Relaxed crystal structures

Sc3Ti4N8 (I4/mmm), relaxed in r2SCAN:
{"group": "I4/mmm", "cell": {"a": 6.117, "c": 8.512}, "sites": [["Sc", "2b", 0, 0, 0.5], ["Sc", "4c", 0, 0.5, 0], ["Ti", "8f", 0.25, 0.25, 0.25], ["N", "8h", 0.2549, 0.2549, 0], ["N", "4e", 0, 0, 0.2505], ["N", "4d", 0, 0.5, 0.25]]}

Sc3Ti4N8 (C2/m), relaxed in r2SCAN:
{"group": "C2/m", "cell": {"a": 10.489, "b": 6.079, "c": 5.355, "beta": 109.03}, "sites": [["Sc", "2b", 0, 0.5, 0], ["Sc", "4e", 0.25, 0.25, 0], ["Ti", "4i", 0.7563, 0, 0.513], ["Ti", "4h", 0, 0.2399, 0.5], ["N", "4i", 0.876, 0, 0.283], ["N", "8j", 0.1314, 0.2598, 0.2775], ["N", "4i", 0.3762, 0, 0.2564]]}

Sc9Ti13N26 (C2/m), relaxed in r2SCAN:
{"group": "C2/m", "cell": {"a": 5.242, "b": 39.291, "c": 5.37, "beta": 108.89}, "sites": [["Sc", "2a", 0, 0, 0], ["Sc", "4g", 0, 0.1539, 0], ["Sc", "4g", 0, 0.2313, 0], ["Sc", "4g", 0, 0.3836, 0], ["Sc", "4g", 0, 0.4599, 0], ["Ti", "2d", 0.5, 0, 0.5], ["Ti", "4h", 0.5, 0.0773, 0.5], ["Ti", "4h", 0.5, 0.1545, 0.5], ["Ti", "4h", 0.5, 0.2297, 0.5], ["Ti", "4h", 0.5, 0.3066, 0.5], ["Ti", "4h", 0.5, 0.3841, 0.5], ["Ti", "4h", 0.5, 0.4592, 0.5], ["N", "4i", 0.754, 0, 0.2593], ["N", "8j", 0.7475, 0.0765, 0.2806], ["N", "8j", 0.7668, 0.1517, 0.2741], ["N", "8j", 0.768, 0.2325, 0.2753], ["N", "8j", 0.7448, 0.3074, 0.2808], ["N", "8j", 0.7677, 0.3824, 0.2752], ["N", "8j", 0.7623, 0.4626, 0.2772]]}

Sc5Ti10N18 (C2/m), relaxed in r2SCAN:
{"group": "C2/m", "cell": {"a": 5.229, "b": 9.018, "c": 30.249, "beta": 89.99}, "sites": [["Ti", "4g", 0, 0.3307, 0], ["Ti", "4i", 0.3299, 0, 0.08], ["Ti", "8j", 0.8282, 0.1616, 0.0805], ["Ti", "4i", 0.002, 0, 0.2482], ["Ti", "8j", 0.5018, 0.1637, 0.2478], ["Ti", "4i", 0.6679, 0, 0.4161], ["Ti", "8j", 0.1678, 0.1638, 0.4159], ["Sc", "8j", 0.6663, 0.3321, 0.1644], ["Sc", "8j", 0.3335, 0.3317, 0.332], ["Sc", "4h", 0, 0.3316, 0.5], ["N", "4i", 0.649, 0, 0.0414], ["N", "8j", 0.176, 0.1753, 0.0404], ["N", "4i", 0.0129, 0, 0.1166], ["N", "8j", 0.4914, 0.174, 0.1166], ["N", "4i", 0.318, 0, 0.2105], ["N", "8j", 0.8423, 0.1752, 0.2095], ["N", "4i", 0.6827, 0, 0.2844], ["N", "8j", 0.1579, 0.1747, 0.2854], ["N", "4i", 0.9842, 0, 0.379], ["N", "8j", 0.5093, 0.1752, 0.3779], ["N", "4i", 0.3495, 0, 0.4526], ["N", "8j", 0.8243, 0.1751, 0.4537]]}

Sc8Ti10N21 (C2/m), relaxed in r2SCAN:
{"group": "C2/m", "cell": {"a": 5.269, "b": 9.171, "c": 17.919, "beta": 95.5}, "sites": [["Sc", "4g", 0, 0.3326, 0], ["Sc", "4i", 0.7105, 0, 0.1431], ["Sc", "8j", 0.4285, 0.333, 0.2807], ["Ti", "8j", 0.2085, 0.1634, 0.1406], ["Ti", "4i", 0.1408, 0, 0.4277], ["Ti", "8j", 0.6347, 0.165, 0.4274], ["N", "4i", 0.3583, 0, 0.0801], ["N", "8j", 0.8538, 0.1834, 0.0787], ["N", "4i", 0.0618, 0, 0.2109], ["N", "8j", 0.5818, 0.1825, 0.2118], ["N", "4i", 0.805, 0, 0.3718], ["N", "8j", 0.2844, 0.1737, 0.3716], ["N", "2d", 0.5, 0, 0.5], ["N", "4h", 0, 0.1668, 0.5]]}

Sc9Ti16N30 (C2/m), relaxed in r2SCAN:
{"group": "C2/m", "cell": {"a": 5.247, "b": 9.073, "c": 25.289, "beta": 93.88}, "sites": [["Ti", "4g", 0, 0.3297, 0], ["Ti", "4i", 0.7134, 0, 0.0948], ["Ti", "8j", 0.2193, 0.1618, 0.0981], ["Ti", "4i", 0.0886, 0, 0.3003], ["Ti", "8j", 0.5895, 0.1641, 0.2977], ["Ti", "4h", 0, 0.1629, 0.5], ["Sc", "8j", 0.4025, 0.3335, 0.199], ["Sc", "8j", 0.7989, 0.3315, 0.4006], ["Sc", "2d", 0.5, 0, 0.5], ["N", "4i", 0.3736, 0, 0.0504], ["N", "8j", 0.8381, 0.1764, 0.0479], ["N", "4i", 0.037, 0, 0.1384], ["N", "8j", 0.5587, 0.175, 0.1393], ["N", "4i", 0.7699, 0, 0.2516], ["N", "8j", 0.2429, 0.1772, 0.2506], ["N", "4i", 0.4308, 0, 0.3394], ["N", "8j", 0.9559, 0.1745, 0.3413], ["N", "4i", 0.1544, 0, 0.4537], ["N", "8j", 0.6428, 0.1823, 0.4528]]}

Sc10Ti13N27 (C2/m), relaxed in r2SCAN:
{"group": "C2/m", "cell": {"a": 5.266, "b": 9.144, "c": 22.919, "beta": 89.89}, "sites": [["Ti", "2a", 0, 0, 0], ["Ti", "4g", 0.5, 0.1643, 0], ["Ti", "8j", 0.8287, 0.1633, 0.2202], ["Ti", "4i", 0.663, 0, 0.4437], ["Ti", "8j", 0.1567, 0.165, 0.4435], ["Sc", "8j", 0.6647, 0.3321, 0.1105], ["Sc", "4i", 0.3298, 0, 0.2218], ["Sc", "8j", 0.0007, 0.333, 0.3292], ["N", "4i", 0.3157, 0, 0.0482], ["N", "8j", 0.8428, 0.1764, 0.0497], ["N", "4i", 0.9979, 0, 0.1731], ["N", "8j", 0.4935, 0.1831, 0.1718], ["N", "4i", 0.6578, 0, 0.2749], ["N", "8j", 0.177, 0.1823, 0.2755], ["N", "4i", 0.3472, 0, 0.4002], ["N", "8j", 0.8268, 0.1736, 0.3999], ["N", "2c", 0, 0, 0.5], ["N", "4h", 0.5, 0.1669, 0.5]]}

Sc10Ti13N27 (C2/m), relaxed in PBEsol:
{"group": "C2/m", "cell": {"a": 5.224, "b": 9.083, "c": 22.752, "beta": 90}, "sites": [["Ti", "2a", 0, 0, 0], ["Ti", "4g", 0.5, 0.1639, 0], ["Ti", "8j", 0.8315, 0.1632, 0.2209], ["Ti", "4i", 0.6682, 0, 0.4439], ["Ti", "8j", 0.1618, 0.1647, 0.4438], ["Sc", "8j", 0.6655, 0.332, 0.1108], ["Sc", "4i", 0.3322, 0, 0.2218], ["Sc", "8j", 0.0002, 0.3332, 0.3301], ["N", "4i", 0.3178, 0, 0.0485], ["N", "8j", 0.842, 0.1755, 0.0499], ["N", "4i", 0.998, 0, 0.173], ["N", "8j", 0.4941, 0.1823, 0.1717], ["N", "4i", 0.6599, 0, 0.2753], ["N", "8j", 0.1749, 0.1812, 0.2757], ["N", "4i", 0.3457, 0, 0.3995], ["N", "8j", 0.8274, 0.1729, 0.3994], ["N", "2c", 0, 0, 0.5], ["N", "4h", 0.5, 0.1667, 0.5]]}

Sc10Ti13N27 (C2/m), relaxed in r2SCAN:
{"group": "C2/m", "cell": {"a": 5.346, "b": 9.177, "c": 22.274, "beta": 90.12}, "sites": [["Ti", "2a", 0, 0, 0], ["Ti", "4g", 0.5, 0.1643, 0], ["Ti", "8j", 0.6816, 0.3333, 0.1109], ["Ti", "4i", 0.3136, 0, 0.2266], ["Ti", "8j", -0.0094, 0.3313, 0.3313], ["Sc", "8j", 0.8251, 0.159, 0.2182], ["Sc", "4i", 0.6715, 0, 0.4405], ["Sc", "8j", 0.1638, 0.1639, 0.4412], ["N", "4i", 0.3124, 0, 0.0505], ["N", "8j", 0.8452, 0.1773, 0.0505], ["N", "4i", 0.0428, 0, 0.1632], ["N", "8j", 0.4846, 0.1815, 0.16], ["N", "4i", 0.6256, 0, 0.2709], ["N", "8j", 0.1815, 0.1705, 0.2727], ["N", "4i", 0.3627, 0, 0.3829], ["N", "8j", 0.8163, 0.1818, 0.382], ["N", "2c", 0, 0, 0.5], ["N", "4h", 0.5, 0.167, 0.5]]}

Sc10Ti13N27 (Cm), relaxed in r2SCAN:
{"group": "Cm", "cell": {"a": 5.275, "b": 9.09, "c": 22.88, "beta": 89.93}, "sites": [["Ti", "2a", 0.016, 0, 0.0024], ["Ti", "4b", 0.5161, 0.1635, 0.0072], ["Ti", "4b", 0.8282, 0.1635, 0.2265], ["Ti", "2a", 0.3282, 0, 0.2277], ["Ti", "4b", 0.1492, 0.1633, 0.7824], ["Ti", "2a", 0.6485, 0, 0.7869], ["Ti", "4b", 0.1664, 0.1643, 0.4476], ["Ti", "2a", 0.6673, 0, 0.4471], ["Ti", "2a", 0.322, 0, 0.567], ["Sc", "4b", 0.8322, 0.1644, 0.5603], ["Sc", "4b", 0.6665, 0.3329, 0.1162], ["Sc", "4b", 0.3318, 0.3299, 0.8948], ["Sc", "4b", 0.9981, 0.3317, 0.3365], ["Sc", "4b", -0.0021, 0.3326, 0.6735], ["N", "2a", 0.3187, 0, 0.054], ["N", "4b", 0.8428, 0.1771, 0.0556], ["N", "2a", 0.6861, 0, 0.9575], ["N", "4b", 0.1552, 0.1749, 0.9553], ["N", "2a", 0.0152, 0, 0.1788], ["N", "4b", 0.49, 0.1758, 0.1777], ["N", "2a", 0.9782, 0, 0.8316], ["N", "4b", 0.5084, 0.1749, 0.8338], ["N", "2a", 0.648, 0, 0.2762], ["N", "4b", 0.175, 0.175, 0.2777], ["N", "2a", 0.3459, 0, 0.7354], ["N", "4b", 0.8211, 0.1772, 0.7334], ["N", "2a", 0.3466, 0, 0.4006], ["N", "4b", 0.8237, 0.1738, 0.4003], ["N", "2a", 0.6284, 0, 0.6106], ["N", "4b", 0.1775, 0.167, 0.6109], ["N", "2a", 0.0014, 0, 0.501], ["N", "4b", 0.4944, 0.1647, 0.5007]]}

Sc8Ti10N21 (Cm), relaxed in r2SCAN:
{"group": "Cm", "cell": {"a": 5.279, "b": 9.099, "c": 17.88, "beta": 95.62}, "sites": [["Ti", "2a", 0.342, 0, 0.997], ["Ti", "4b", 0.8426, 0.1632, -0.0009], ["Ti", "4b", 0.2657, 0.1643, 0.2819], ["Ti", "2a", 0.7665, 0, 0.2815], ["Ti", "2a", 0.4733, 0, 0.4355], ["Ti", "4b", 0.3961, 0.1633, 0.7126], ["Ti", "2a", 0.8967, 0, 0.7172], ["Sc", "4b", 0.05, 0.3324, 0.1392], ["Sc", "4b", 0.9805, 0.1644, 0.427], ["Sc", "4b", 0.195, 0.3324, 0.5724], ["Sc", "4b", 0.6232, 0.3307, 0.8563], ["N", "2a", 0.676, 0, 0.0619], ["N", "4b", 0.2016, 0.1758, 0.0636], ["N", "2a", 0.4258, 0, 0.2216], ["N", "4b", 0.9029, 0.1739, 0.2212], ["N", "2a", 0.1238, 0, 0.3506], ["N", "4b", 0.6169, 0.1647, 0.3502], ["N", "2a", 0.7984, 0, 0.4914], ["N", "4b", 0.3476, 0.167, 0.4919], ["N", "2a", 0.57, 0, 0.6517], ["N", "4b", 0.0439, 0.1769, 0.6494], ["N", "2a", 0.2436, 0, 0.7757], ["N", "4b", 0.7737, 0.175, 0.7783], ["N", "2a", 1.0013, 0, 0.9368], ["N", "4b", 0.4735, 0.1749, 0.9349]]}
